Relaxed structures from a DFT study of F on O's site in amorphous In-Ga oxide (In:Ga = 2:1)

They can include metastable forms and reference structures, such as a clean host or a free molecule. Learned potentials proposed many of the starting structures, and made any amorphous part.

A periodic cell (FGa24In48O107, charge +1), relaxed in r2SCAN:
180
Lattice="13.2815 0 0 0 13.2815 0 0 0 13.2815" pbc="T T T"
O 3.265 0.668 0.112
O 10.071 8.439 0.096
O 12.775 9.173 0.144
O 5.459 3.935 0.228
O 8.283 5.022 0.199
Ga 7.064 11.979 0.16
In 8.601 1.475 0.281
Ga 1.721 1.707 0.275
In 10.052 6.259 0.27
In 3.497 8.88 0.294
In 0.118 11.16 0.259
In 3.606 12.033 0.303
O 8.818 12.654 0.327
In 12.01 0.815 0.528
In 4.915 1.903 0.515
In 3.23 4.949 0.562
O 6.85 7.849 0.618
Ga 12.682 4.196 0.658
O 4.377 6.733 0.72
O 0.054 2.435 0.764
O 2.174 10.646 0.872
O 5.459 12.007 1.134
O 2.884 2.939 1.211
Ga 6.988 4.323 1.296
O 10.416 1.772 1.368
O 12.202 6.759 1.356
In 8.508 8.751 1.539
O 11.721 12.263 1.55
O 7.619 2.627 1.748
O 7.649 10.713 1.691
In 11.777 8.745 1.942
O 4.421 9.268 2.088
In 9.551 11.81 2.155
O 11.964 4.279 2.346
O 9.638 6.897 2.273
In 5.554 7.394 2.388
F 1.987 7.993 2.395
O 5.087 1.457 2.544
O 2.574 5.131 2.509
O 13.252 10.378 2.53
O 6.599 5.492 2.667
O 10.073 9.752 2.67
In 5.76 10.79 2.801
In 2.08 10.166 2.906
In 10.714 2.814 3.125
O 8.796 0.155 3.245
In 7.032 1.228 3.223
Ga 2.741 3.292 3.152
Ga 12.41 11.875 3.307
O 2.321 1.349 3.404
In 11.42 5.982 3.384
O 7.223 8.246 3.382
Ga 2.632 6.602 3.532
O 3.606 11.489 3.617
In 8.269 6.308 3.741
In 4.012 0.216 3.804
O 9.628 4.64 3.9
O 11.917 7.971 3.98
O 6.174 12.658 4.006
O 12.277 1.668 4.085
O 4.339 6.958 4.055
O 10.763 11.731 4.142
O 1.239 3.419 4.278
O 4.212 3.711 4.312
O 0.504 12.555 4.309
Ga 0.816 1.476 4.457
O 1.33 6.497 4.775
O 5.796 10.116 4.791
O 6.93 2.466 4.893
In 10.564 9.531 4.856
O 1.913 9.691 4.906
In 9.688 0.032 5.101
O 9.961 2.186 5.051
Ga 7.341 8.935 5.163
O 12.25 5.196 5.27
In 5.139 5.431 5.27
O 9.043 7.829 5.253
Ga 5.158 2.546 5.41
Ga 0.785 4.789 5.364
In 8.538 3.692 5.514
O 7.246 5.487 5.506
In 0.266 8.186 5.508
O 8.215 10.608 5.493
Ga 6.721 11.812 5.545
O 12.65 10.077 5.577
In 3.781 10.643 5.648
Ga 0.778 11.21 5.615
O 4.465 0.91 5.733
Ga 11.822 1.881 5.927
O 0.448 1.505 6.316
O 11.14 0.285 6.54
O 2.208 11.896 6.56
O 8.139 12.875 6.555
O 3.799 6.024 6.763
O 6.799 8.197 6.797
O 5.105 3.682 6.867
Ga 11.482 5.687 6.872
O 11.925 7.537 6.86
O 10.339 10.049 6.907
O 5.377 11.686 6.877
O 9.742 5.056 6.953
O 4.118 9.154 6.963
O 1.285 4.44 7.096
In 8.318 6.73 7.082
O 11.664 3.203 7.269
O 1.417 7.914 7.342
Ga 8.907 11.121 7.303
Ga 3.225 7.651 7.371
O 8.344 2.837 7.545
In 1.266 0.158 7.732
In 4.731 0.18 7.775
In 3.26 4.322 7.911
Ga 11.006 8.761 7.974
In 5.858 9.644 8.038
O 13.1 11.923 8.128
O 2.984 1.211 8.17
Ga 10.007 3.445 8.173
In 8.355 0.758 8.404
In 0.12 3.311 8.503
In 6.523 3.594 8.487
O 9.644 7.636 8.52
O 7.651 10.59 8.525
In 11.507 13.24 8.541
O 6.243 1.397 8.575
O 12.228 5.54 8.592
O 7.294 5.631 8.587
O 9.723 12.179 8.712
In 0.139 7.243 8.822
O 10.248 1.635 9.046
O 3.966 7.496 9.094
O 13.229 1.179 9.248
O 12.358 9.058 9.213
O 2.094 3.391 9.422
O 4.771 4.545 9.42
In 5.7 6.521 9.523
O 4.873 10.433 9.66
In 0.312 10.759 9.755
O 9.939 4.151 9.882
O 2.169 9.937 10.037
O 4.384 13.061 10.041
O 6.681 8.404 10.08
O 1.423 6.393 10.19
O 7.899 0.054 10.336
In 2.988 1.468 10.26
In 8.673 7.951 10.316
In 8.447 11.366 10.344
Ga 3.392 11.412 10.36
O 1.7 12.641 10.394
O 12.696 3.765 10.529
O 6.798 3.263 10.626
In 11.372 5.521 10.64
In 2.75 7.981 10.657
O 9.661 9.727 10.706
In 6.175 1.049 10.818
In 10.942 2.454 10.915
In 1.445 4.42 11.144
Ga 0.38 0.529 11.176
Ga 5.652 9.8 11.193
Ga 5.072 4.078 11.329
O 12.205 7.305 11.341
O 9.406 6.332 11.368
O 4.528 2.251 11.463
In 8.312 4.44 11.45
O 6.192 5.749 11.472
O 12.538 11.02 11.532
O 11.878 0.786 11.686
O 1.499 2.018 11.679
O 3.404 4.859 11.811
In 11.36 9.233 11.781
O 4.725 8.297 11.876
O 7 10.873 11.902
O 9.21 2.575 11.986
O 4.004 10.759 12.054
O 2.02 7.936 12.581
O 11.337 4.753 12.746
Ga 5.773 6.97 12.744
O 6.552 0.708 12.922
In 0.2 7.116 13.012
O 0.907 5.075 13.152
O 0.642 13.193 13.181

A periodic cell (FGa24In48O107, charge +1), relaxed in HSE06:
180
Lattice="13.2815 0 0 0 13.2815 0 0 0 13.2815" pbc="T T T"
O 10.072 8.405 0.112
O 12.727 9.148 0.08
Ga 7.043 12.012 0.147
O 5.467 3.896 0.221
O 8.314 4.931 0.174
In 0.103 11.105 0.209
O 3.244 0.658 0.257
In 8.629 1.483 0.28
Ga 1.744 1.744 0.276
In 9.995 6.241 0.254
In 3.596 12.011 0.334
O 8.792 12.678 0.344
In 12.023 0.799 0.518
In 4.933 1.873 0.528
In 3.405 8.789 0.5
Ga 12.682 4.197 0.648
In 3.237 4.958 0.556
O 6.954 7.719 0.595
O 0.062 2.421 0.736
O 4.393 6.718 0.731
O 2.171 10.649 0.965
O 5.456 12.04 1.143
O 2.889 2.979 1.228
Ga 6.998 4.295 1.276
O 10.445 1.781 1.371
O 12.268 6.75 1.374
In 8.496 8.756 1.537
O 11.663 12.285 1.551
O 7.607 2.587 1.727
O 7.651 10.713 1.673
In 11.71 8.694 1.888
O 4.683 9.226 1.989
In 9.521 11.804 2.149
O 11.998 4.265 2.349
O 9.68 6.865 2.268
In 5.637 7.345 2.373
F 2.136 8.114 2.433
O 13.108 10.308 2.423
O 2.628 5.199 2.505
O 5.096 1.465 2.565
O 6.676 5.469 2.646
O 10.054 9.745 2.666
In 5.773 10.804 2.794
In 1.83 10.496 3.037
In 10.755 2.807 3.125
Ga 2.822 3.368 3.149
In 7.039 1.216 3.226
O 8.791 0.136 3.26
Ga 12.34 11.806 3.269
In 11.461 5.974 3.367
O 7.274 8.223 3.385
O 2.357 1.43 3.483
Ga 2.692 6.675 3.528
O 3.605 11.509 3.63
In 8.315 6.297 3.745
In 4.017 0.232 3.821
O 9.669 4.626 3.914
O 11.907 7.96 3.973
O 6.177 12.655 4.009
O 12.354 1.708 4.097
O 4.412 6.95 4.051
O 0.618 12.227 4.13
O 10.742 11.705 4.162
O 1.316 3.565 4.283
O 4.275 3.758 4.312
Ga 0.881 1.741 4.499
O 1.392 6.561 4.779
O 5.783 10.111 4.78
O 6.967 2.465 4.881
In 10.559 9.484 4.851
O 1.9 9.686 4.937
O 9.995 2.165 5.034
In 9.678 0.016 5.105
Ga 7.33 8.928 5.162
O 12.297 5.242 5.284
In 5.159 5.467 5.321
O 9.041 7.818 5.266
Ga 5.201 2.575 5.398
Ga 0.832 4.892 5.406
In 8.566 3.682 5.503
O 7.267 5.479 5.498
In 0.251 8.17 5.518
O 8.179 10.604 5.51
Ga 6.694 11.796 5.548
O 12.624 10.034 5.622
In 3.772 10.613 5.646
O 4.5 0.947 5.725
Ga 0.749 11.158 5.699
Ga 11.835 1.862 5.925
O 0.47 1.5 6.305
O 11.168 0.258 6.506
O 2.184 11.895 6.576
O 8.148 12.87 6.558
O 3.806 6.035 6.803
O 6.788 8.195 6.795
O 5.119 3.696 6.865
Ga 11.485 5.691 6.878
O 11.905 7.53 6.86
O 10.305 10.023 6.891
O 5.345 11.703 6.864
O 9.753 5.05 6.956
O 4.105 9.148 6.99
O 1.309 4.428 7.109
In 8.304 6.724 7.079
O 11.675 3.188 7.263
Ga 8.891 11.107 7.299
Ga 3.204 7.654 7.422
O 1.392 7.877 7.364
O 8.349 2.839 7.533
In 1.27 0.162 7.749
In 4.728 0.211 7.755
In 3.275 4.312 7.917
Ga 10.979 8.742 7.96
O 2.975 1.245 8.147
In 5.847 9.624 8.062
O 13.099 11.918 8.104
Ga 10.012 3.434 8.154
In 8.343 0.751 8.391
In 0.118 3.308 8.509
In 6.527 3.599 8.488
O 9.603 7.642 8.52
O 7.631 10.584 8.519
In 11.497 13.218 8.507
O 6.248 1.414 8.561
O 12.235 5.546 8.599
O 7.252 5.637 8.565
O 9.723 12.155 8.708
In 0.126 7.25 8.864
O 10.241 1.609 9.012
O 13.205 1.177 9.217
O 3.923 7.478 9.151
O 12.328 9.052 9.199
O 2.08 3.416 9.432
O 4.768 4.517 9.424
In 5.668 6.506 9.532
O 4.84 10.435 9.652
In 0.285 10.744 9.725
O 9.957 4.117 9.872
O 2.139 9.952 10.031
O 4.371 13.096 9.973
O 6.632 8.386 10.097
In 2.994 1.507 10.228
O 7.866 0.03 10.296
O 1.401 6.462 10.266
In 8.618 7.927 10.308
In 8.416 11.348 10.328
Ga 3.36 11.46 10.317
O 1.685 12.649 10.322
O 12.697 3.761 10.528
O 6.801 3.272 10.626
In 11.356 5.497 10.644
In 2.753 8.051 10.721
O 9.592 9.697 10.747
In 6.165 1.043 10.799
In 10.96 2.409 10.867
In 1.441 4.469 11.13
Ga 0.398 0.496 11.19
Ga 5.565 9.879 11.238
Ga 5.075 4.071 11.35
O 9.372 6.304 11.342
O 12.165 7.29 11.314
In 8.342 4.388 11.438
O 4.53 2.232 11.457
O 6.124 5.769 11.479
O 12.513 10.992 11.489
O 11.899 0.784 11.682
O 1.526 1.966 11.677
In 11.325 9.212 11.748
O 3.39 4.819 11.823
O 6.968 10.904 11.895
O 9.249 2.533 11.962
O 4.675 8.394 11.973
O 3.972 10.894 11.998
O 1.997 7.952 12.632
Ga 5.748 7.032 12.725
O 11.334 4.788 12.758
O 6.546 0.712 12.893
In 0.169 7.105 12.974
O 0.895 5.073 13.131
O 0.618 13.122 13.152

A periodic cell (FGa24In48O107, charge -1), relaxed in r2SCAN:
180
Lattice="13.2815 0 0 0 13.2815 0 0 0 13.2815" pbc="T T T"
O 0.977 5.04 0.003
In 10.246 6.352 0.145
O 10.064 8.58 0.15
O 12.808 9.231 0.075
O 5.565 3.855 0.196
O 8.406 5.018 0.25
In 2.967 8.4 0.248
In 0.094 11.214 0.243
In 3.531 11.931 0.165
Ga 7.055 12.002 0.198
O 3.272 0.606 0.341
In 8.635 1.473 0.347
Ga 1.748 1.689 0.409
O 8.822 12.644 0.386
In 12.041 0.865 0.602
In 4.931 1.866 0.56
In 3.11 4.904 0.611
O 6.768 7.909 0.6
Ga 12.725 4.25 0.717
O 4.34 6.629 0.699
O 2.104 10.585 0.753
O 0.098 2.451 0.923
O 5.38 11.898 1.036
O 12.201 6.732 1.199
O 2.942 2.919 1.318
Ga 7.053 4.329 1.272
O 10.432 1.789 1.442
In 8.488 8.739 1.539
O 11.702 12.265 1.534
O 7.602 10.704 1.718
O 7.674 2.64 1.808
In 11.794 8.725 1.839
O 4.179 9.172 1.992
O 9.649 6.894 2.225
In 9.534 11.763 2.199
In 5.486 7.392 2.342
O 12.006 4.301 2.404
O 0.007 10.383 2.514
O 5.132 1.481 2.598
O 2.583 5.113 2.611
O 6.591 5.503 2.628
F 1.815 7.89 2.571
O 10.085 9.724 2.705
In 5.628 10.701 2.719
In 2.156 10.069 2.8
In 10.747 2.852 3.178
Ga 2.762 3.289 3.245
O 8.803 0.131 3.283
In 7.07 1.234 3.264
In 11.429 6.025 3.343
O 7.172 8.235 3.331
Ga 12.406 11.852 3.266
O 2.354 1.36 3.519
Ga 2.631 6.573 3.641
O 3.598 11.469 3.567
In 8.269 6.299 3.681
In 4.035 0.188 3.784
O 9.654 4.663 3.924
O 12.004 7.978 3.881
O 6.161 12.622 3.938
O 4.356 6.967 4.079
O 10.779 11.731 4.143
O 12.309 1.733 4.175
O 4.262 3.727 4.348
O 0.459 12.617 4.265
O 1.276 3.412 4.4
Ga 0.834 1.462 4.557
O 5.726 10.076 4.733
O 1.93 9.663 4.848
O 6.997 2.48 4.931
In 10.623 9.442 4.856
O 1.408 6.493 4.96
In 9.734 0.023 5.117
O 9.975 2.188 5.083
Ga 7.32 8.928 5.098
O 9 7.835 5.195
O 12.269 5.262 5.307
In 5.175 5.448 5.286
Ga 5.222 2.563 5.415
Ga 0.775 4.79 5.458
O 7.27 5.493 5.489
In 0.258 8.183 5.546
O 8.14 10.599 5.491
Ga 0.817 11.208 5.459
Ga 6.698 11.803 5.478
In 8.597 3.727 5.558
O 12.683 10.094 5.551
In 3.76 10.592 5.631
O 4.563 0.909 5.71
Ga 11.816 1.895 5.992
O 0.461 1.463 6.44
O 2.229 11.953 6.362
O 8.146 12.881 6.54
O 11.127 0.308 6.61
O 11.691 7.69 6.6
O 6.749 8.196 6.729
O 3.821 6.004 6.778
O 5.385 11.669 6.846
O 5.145 3.679 6.89
Ga 11.492 5.845 6.888
O 10.32 10.099 6.859
O 9.777 5.114 6.983
O 4.054 9.121 7.017
In 8.29 6.751 7.061
O 1.327 4.397 7.168
O 11.721 3.243 7.299
Ga 8.891 11.146 7.281
Ga 3.155 7.592 7.366
O 1.343 7.883 7.446
O 8.43 2.905 7.587
In 4.858 0.253 7.728
In 1.329 13.264 7.775
In 3.31 4.298 7.938
Ga 10.948 8.766 7.936
In 5.889 9.688 7.929
O 3.016 1.094 8.19
Ga 10.091 3.512 8.225
O 13.096 11.87 8.214
In 8.447 0.804 8.386
In 0.237 3.087 8.449
O 6.364 1.474 8.536
In 6.574 3.651 8.516
O 9.507 7.746 8.474
O 7.645 10.603 8.525
O 7.199 5.713 8.562
O 12.215 5.885 8.587
In 11.549 13.207 8.609
O 9.725 12.189 8.703
O 10.325 1.651 9.08
O 3.721 7.339 9.163
In 0.308 7.398 9.203
O 12.177 9.046 9.248
O 2.356 10.774 9.206
O 0.05 1.062 9.313
O 2.16 3.34 9.448
O 4.781 4.514 9.463
In 5.593 6.536 9.578
O 4.887 10.224 9.643
In 0.334 10.583 9.772
O 10.006 4.212 9.925
O 4.691 13.159 9.911
In 3.146 9.021 10.209
Ga 3.47 11.83 10.214
O 7.98 0.102 10.334
In 3.053 1.554 10.278
O 6.66 8.34 10.264
In 8.45 11.401 10.334
O 12.697 3.604 10.365
In 8.68 7.934 10.352
In 11.617 5.496 10.625
O 6.836 3.318 10.658
O 1.173 8.766 10.666
O 1.999 13.002 10.712
In 6.309 1.136 10.849
O 0.689 6.084 10.765
O 9.589 9.756 10.76
In 10.952 2.498 10.982
Ga 0.431 0.616 11.268
In 1.4 4.221 11.262
Ga 5.698 9.817 11.266
Ga 5.097 4.077 11.437
O 9.365 6.328 11.395
O 4.592 2.202 11.516
In 8.38 4.452 11.511
O 6.114 5.78 11.51
O 12.545 11.152 11.485
O 11.846 7.321 11.63
O 11.924 0.856 11.769
O 1.536 2.121 11.831
In 11.338 9.342 11.78
O 3.888 10.88 11.758
O 3.382 4.727 11.871
O 4.581 8.421 11.943
O 6.982 10.957 11.896
O 9.169 2.516 11.985
O 11.41 4.59 12.683
Ga 5.682 7.063 12.707
In 0.433 7.21 12.695
O 6.59 0.692 12.974
O 0.656 13.243 13.26

A periodic cell (FGa24In48O107, charge -1), relaxed in HSE06:
180
Lattice="13.2815 0 0 0 13.2815 0 0 0 13.2815" pbc="T T T"
O 0.972 5.05 0.007
O 10.027 8.545 0.137
O 12.777 9.255 0.099
O 5.581 3.819 0.186
O 8.411 4.998 0.235
In 10.229 6.345 0.165
In 0.099 11.223 0.236
In 3.544 11.937 0.161
Ga 7.056 12.002 0.19
O 3.277 0.61 0.329
In 2.96 8.386 0.257
In 8.651 1.47 0.355
Ga 1.75 1.698 0.4
O 8.809 12.653 0.42
In 12.045 0.873 0.599
In 4.94 1.852 0.554
In 3.089 4.905 0.618
O 6.759 7.9 0.616
Ga 12.723 4.26 0.719
O 4.33 6.626 0.696
O 2.106 10.614 0.751
O 0.092 2.459 0.91
O 5.386 11.884 1.03
O 12.187 6.755 1.192
O 2.937 2.92 1.327
Ga 7.058 4.316 1.26
O 10.442 1.774 1.469
In 8.482 8.731 1.545
O 11.709 12.272 1.521
O 7.603 10.691 1.725
O 7.673 2.624 1.797
In 11.805 8.725 1.857
O 4.173 9.171 1.994
O 9.638 6.883 2.239
In 9.521 11.759 2.213
In 5.484 7.377 2.337
O 11.989 4.32 2.399
O 0.014 10.386 2.518
O 5.14 1.458 2.582
O 2.59 5.112 2.616
O 6.61 5.501 2.603
F 1.818 7.891 2.585
O 10.093 9.72 2.698
In 5.622 10.702 2.713
In 2.161 10.079 2.786
In 10.762 2.86 3.185
Ga 12.401 11.854 3.246
O 8.778 0.111 3.303
In 7.068 1.238 3.267
Ga 2.775 3.294 3.254
O 7.162 8.221 3.336
In 11.412 6.026 3.355
O 2.369 1.37 3.55
Ga 2.627 6.57 3.645
O 3.592 11.486 3.564
In 8.257 6.293 3.685
In 4.044 0.197 3.791
O 9.651 4.664 3.936
O 11.994 7.967 3.886
O 6.152 12.628 3.939
O 4.36 6.938 4.067
O 10.773 11.738 4.124
O 12.324 1.774 4.19
O 0.438 12.619 4.258
O 1.297 3.428 4.416
O 4.28 3.729 4.352
Ga 0.843 1.488 4.568
O 5.713 10.084 4.72
In 10.631 9.424 4.85
O 1.926 9.676 4.825
O 6.997 2.486 4.923
O 1.402 6.499 4.962
In 9.737 0.026 5.112
O 9.976 2.189 5.075
Ga 7.309 8.926 5.094
O 8.985 7.83 5.197
O 12.273 5.263 5.322
In 5.167 5.448 5.302
Ga 5.231 2.57 5.428
Ga 0.809 11.204 5.427
Ga 0.777 4.797 5.474
O 7.258 5.49 5.486
O 12.686 10.077 5.549
O 8.113 10.597 5.497
Ga 6.687 11.803 5.467
In 8.595 3.725 5.555
In 0.259 8.178 5.568
In 3.741 10.6 5.613
O 4.574 0.916 5.714
Ga 11.821 1.898 5.997
O 0.462 1.459 6.44
O 2.204 11.938 6.361
O 8.158 12.878 6.535
O 11.135 0.306 6.591
O 11.688 7.68 6.596
O 6.742 8.212 6.731
O 3.809 6.005 6.777
O 10.302 10.081 6.836
O 5.376 11.681 6.835
O 5.134 3.68 6.903
Ga 11.489 5.842 6.899
O 9.771 5.118 6.988
O 4.04 9.132 6.99
In 8.278 6.761 7.063
O 1.328 4.384 7.179
O 11.72 3.234 7.313
Ga 8.882 11.136 7.271
Ga 3.163 7.598 7.375
O 1.347 7.857 7.459
O 8.424 2.911 7.582
In 4.854 0.262 7.728
In 1.32 13.265 7.763
Ga 10.943 8.76 7.923
In 5.866 9.721 7.887
In 3.311 4.316 7.953
O 3.007 1.066 8.2
Ga 10.082 3.517 8.215
O 13.104 11.886 8.246
In 8.436 0.799 8.37
O 6.365 1.48 8.523
In 0.234 3.093 8.464
In 6.568 3.656 8.524
O 7.176 5.718 8.541
O 9.489 7.762 8.477
O 7.637 10.588 8.514
O 12.193 5.898 8.605
In 11.54 13.195 8.583
O 9.724 12.174 8.688
O 10.312 1.627 9.056
In 0.294 7.399 9.219
O 3.77 7.365 9.156
O 12.201 9.055 9.195
O 2.366 10.789 9.232
O 0.034 1.073 9.308
O 2.161 3.346 9.449
O 4.784 4.52 9.468
In 5.613 6.537 9.604
O 4.917 10.167 9.642
In 0.337 10.567 9.768
O 10.018 4.185 9.925
O 4.703 13.151 9.888
In 3.163 9.033 10.204
Ga 3.458 11.862 10.228
O 7.964 0.084 10.299
In 3.053 1.571 10.271
In 8.443 11.389 10.309
O 12.691 3.606 10.373
In 8.717 7.931 10.379
O 6.698 8.288 10.402
In 11.612 5.496 10.644
O 1.199 8.764 10.636
O 6.859 3.324 10.655
O 2.008 13.038 10.718
In 6.313 1.129 10.836
O 0.693 6.08 10.769
O 9.598 9.764 10.769
In 10.957 2.461 10.933
Ga 0.435 0.638 11.263
In 1.402 4.229 11.264
Ga 5.718 9.806 11.271
Ga 5.1 4.072 11.448
O 9.396 6.302 11.387
O 4.606 2.195 11.482
In 8.418 4.419 11.515
O 6.076 5.775 11.529
O 12.562 11.123 11.485
O 11.882 7.362 11.575
O 3.919 10.917 11.746
O 11.933 0.862 11.773
O 1.536 2.135 11.829
In 11.326 9.351 11.813
O 3.374 4.686 11.894
O 6.994 10.962 11.89
O 9.217 2.499 12.001
O 4.561 8.447 11.967
O 11.415 4.638 12.698
Ga 5.673 7.085 12.703
In 0.42 7.215 12.697
O 6.594 0.688 12.955
O 0.652 13.253 13.257
